Relaxed structures: P42/mnm MoO2(100) on P4/nmm ZrSiSe(001)

6 cells of MoO2(100) on 6 of ZrSiSe(001), with [001] along [120]; the film is strained by +1.8% and −3.7% in the plane and +0.9% along its normal. The learned potential PET-MAD placed the film on the substrate, for up to three pairs of terminations. DFT then relaxed up to 6 Å on each side of the interface, with the rest of the substrate held and the rest of the film rigid, and the same atoms of each slab alone.

The interface (30 Mo, 60 O, 24 Se, 24 Si and 24 Zr atoms), relaxed in r2SCAN+rVV10:
162
Lattice="3.6095 7.2191 0 -7.2191 7.2191 0 0 0 44.8" pbc="T T F"
Se -1.807 3.612 7.16
Se 1.802 3.612 7.16
Se -5.417 7.221 7.16
Se -1.807 7.221 7.16
Se 1.802 7.221 7.16
Se -1.807 10.831 7.16
Zr -0.002 1.806 8.289
Zr -3.612 5.416 8.289
Zr -0.002 5.416 8.289
Zr -3.612 9.025 8.289
Zr -0.002 9.025 8.289
Zr -3.612 12.635 8.289
Si -0.002 3.61 10.434
Si -1.809 5.413 10.434
Si 1.801 5.413 10.434
Si -3.612 7.22 10.434
Si -0.002 7.22 10.434
Si 3.607 7.22 10.434
Si -5.418 9.023 10.434
Si -1.808 9.023 10.434
Si 1.801 9.023 10.434
Si -3.612 10.829 10.434
Si -0.002 10.829 10.434
Si -1.808 12.632 10.434
Zr -1.805 3.61 12.586
Zr 1.805 3.61 12.586
Zr -5.414 7.219 12.586
Zr -1.805 7.219 12.586
Zr 1.805 7.219 12.586
Zr -1.805 10.829 12.586
Se 0 1.805 13.62
Se -3.61 5.414 13.62
Se 0 5.414 13.62
Se -3.609 9.024 13.62
Se 0 9.024 13.62
Se -3.61 12.633 13.62
Se -1.805 3.61 15.784
Se 1.805 3.61 15.784
Se -5.414 7.219 15.784
Se -1.805 7.219 15.784
Se 1.805 7.219 15.784
Se -1.805 10.829 15.784
Zr 0 1.805 16.817
Zr -3.61 5.414 16.817
Zr 0 5.414 16.817
Zr -3.609 9.024 16.817
Zr 0 9.024 16.817
Zr -3.61 12.633 16.817
Si -0.002 3.609 18.969
Si -1.806 5.414 18.974
Si 1.804 5.42 18.981
Si -3.612 7.219 18.968
Si 0.002 7.223 18.974
Si 3.607 7.218 18.975
Si -5.415 9.023 18.975
Si -1.806 9.03 18.979
Si 1.804 9.02 18.982
Si -3.609 10.831 18.974
Si -0.003 10.827 18.975
Si -1.806 12.63 18.981
Zr -1.805 3.608 21.123
Zr 1.803 3.612 21.121
Zr -5.413 7.215 21.122
Zr -1.809 7.226 21.117
Zr 1.803 7.22 21.142
Zr -1.808 10.829 21.137
Se 0.021 1.799 22.222
Se -3.591 5.416 22.216
Se -0.026 5.425 22.194
Se -3.63 9.025 22.214
Se -0.005 9.028 22.278
Se -3.614 12.629 22.278
O 1.884 7.341 24.948
O 0.728 4.88 24.972
O -4.869 4.984 25.034
O -3.559 7.341 24.978
O -2.358 9.778 24.992
O -0.749 2.647 25.086
Mo -0.849 1.16 26.312
Mo 0.38 3.611 26.341
Mo -3.828 5.996 26.324
Mo 1.623 5.976 26.305
Mo -2.616 8.391 26.312
Mo -1.427 10.798 26.337
O -3.272 4.188 26.975
O -2.062 6.592 26.972
O -6.306 9.005 26.964
O -0.859 8.984 26.973
O -5.059 11.404 26.992
O -3.864 13.799 26.983
O -4.893 6.634 27.648
O 0.527 6.619 27.636
O -3.696 9.032 27.634
O -0.686 4.231 27.661
O 1.729 9.026 27.652
O -2.48 11.435 27.665
Mo -2.358 3.575 28.722
Mo -1.144 5.996 28.715
Mo -5.362 8.395 28.712
Mo 0.05 8.372 28.712
Mo -4.163 10.786 28.72
Mo -2.954 13.205 28.723
O 0.249 0.497 29.694
O 1.45 2.899 29.697
O -2.758 5.309 29.692
O -1.553 7.714 29.697
O -0.355 10.113 29.691
O -4.561 12.524 29.695
O -1.257 2.921 30.119
O -0.051 5.33 30.122
O -4.263 7.735 30.119
O 1.153 7.73 30.121
O -3.059 10.136 30.123
O -1.856 12.546 30.122
Mo -0.864 1.194 31.165
Mo 0.339 3.6 31.165
Mo -3.872 6.006 31.165
Mo 1.542 6.006 31.165
Mo -2.669 8.413 31.165
Mo -1.466 10.819 31.165
O 0.672 1.9 32.265
O -3.539 4.307 32.265
O 1.875 4.307 32.265
O -2.336 6.713 32.265
O 3.079 6.713 32.265
O -1.132 9.119 32.265
O -0.816 4.32 32.595
O -5.027 6.726 32.595
O 0.387 6.726 32.595
O -3.824 9.132 32.595
O 1.59 9.132 32.595
O -2.621 11.539 32.595
Mo -2.378 3.618 33.613
Mo -1.175 6.024 33.613
Mo -5.386 8.43 33.613
Mo 0.028 8.43 33.613
Mo -4.183 10.837 33.613
Mo -2.98 13.243 33.613
O -2.706 5.311 34.779
O -6.918 7.718 34.779
O -1.503 7.718 34.779
O -5.714 10.124 34.779
O -0.3 10.124 34.779
O -4.511 12.531 34.779
O -1.278 2.924 35.187
O -0.075 5.33 35.187
O -4.286 7.736 35.187
O 1.128 7.736 35.187
O -3.083 10.143 35.187
O -1.88 12.549 35.187
Mo -0.853 1.183 36.06
Mo 0.35 3.589 36.06
Mo -3.861 5.996 36.06
Mo 1.553 5.996 36.06
Mo -2.658 8.402 36.06
Mo -1.454 10.809 36.06
O -0.098 2.314 37.404
O -4.309 4.72 37.404
O 1.105 4.72 37.404
O -3.106 7.127 37.404
O 2.308 7.127 37.404
O -1.903 9.533 37.404

The strained slab of P42/mnm MoO2(100) alone (30 Mo and 60 O atoms), relaxed in r2SCAN+rVV10:
90
Lattice="3.6095 7.2191 0 -7.2191 7.2191 0 0 0 25.6" pbc="T T F"
O -0.593 2.559 6.623
O -4.805 4.964 6.622
O 0.61 4.965 6.622
O -3.602 7.371 6.624
O 1.813 7.371 6.623
O -2.398 9.778 6.623
Mo -0.837 1.187 7.941
Mo 0.367 3.593 7.941
Mo -3.845 5.998 7.941
Mo 1.569 5.999 7.941
Mo -2.641 8.406 7.941
Mo -1.438 10.812 7.941
O -3.297 4.198 8.616
O -2.096 6.605 8.617
O -6.306 9.011 8.616
O -0.891 9.011 8.616
O -5.102 11.417 8.616
O -3.9 13.824 8.617
O -0.711 4.239 9.259
O -4.922 6.645 9.258
O 0.492 6.645 9.258
O -3.719 9.052 9.259
O 1.696 9.052 9.259
O -2.516 11.458 9.258
Mo -2.364 3.583 10.342
Mo -1.161 5.989 10.342
Mo -5.372 8.396 10.342
Mo 0.042 8.396 10.342
Mo -4.169 10.802 10.342
Mo -2.966 13.208 10.342
O 0.242 0.5 11.327
O 1.446 2.906 11.327
O -2.765 5.313 11.327
O 2.649 5.313 11.327
O -1.562 7.719 11.327
O -0.359 10.125 11.327
O -1.256 2.922 11.738
O -0.053 5.329 11.738
O -4.264 7.735 11.738
O 1.15 7.735 11.738
O -3.061 10.142 11.738
O -1.858 12.548 11.738
Mo -0.872 1.199 12.792
Mo 0.331 3.606 12.792
Mo -3.88 6.012 12.792
Mo 1.534 6.012 12.792
Mo -2.677 8.418 12.792
Mo -1.474 10.825 12.792
O 0.664 1.906 13.892
O -3.547 4.312 13.892
O 1.868 4.312 13.892
O -2.344 6.719 13.892
O 3.071 6.719 13.892
O -1.14 9.125 13.892
O -0.824 4.325 14.222
O -5.035 6.732 14.222
O 0.379 6.732 14.222
O -3.832 9.138 14.222
O 1.582 9.138 14.222
O -2.629 11.545 14.222
Mo -2.386 3.623 15.239
Mo -1.183 6.03 15.239
Mo -5.394 8.436 15.239
Mo 0.02 8.436 15.239
Mo -4.191 10.842 15.239
Mo -2.988 13.249 15.239
O -2.714 5.317 16.405
O -6.925 7.724 16.405
O -1.511 7.724 16.405
O -5.722 10.13 16.405
O -0.308 10.13 16.405
O -4.519 12.537 16.405
O -1.286 2.929 16.814
O -0.083 5.336 16.814
O -4.294 7.742 16.814
O 1.12 7.742 16.814
O -3.091 10.149 16.814
O -1.888 12.555 16.814
Mo -0.861 1.189 17.687
Mo 0.342 3.595 17.687
Mo -3.869 6.002 17.687
Mo 1.545 6.002 17.687
Mo -2.666 8.408 17.687
Mo -1.462 10.814 17.687
O -0.106 2.32 19.03
O -4.317 4.726 19.03
O 1.097 4.726 19.03
O -3.114 7.133 19.03
O 2.3 7.133 19.03
O -1.911 9.539 19.03
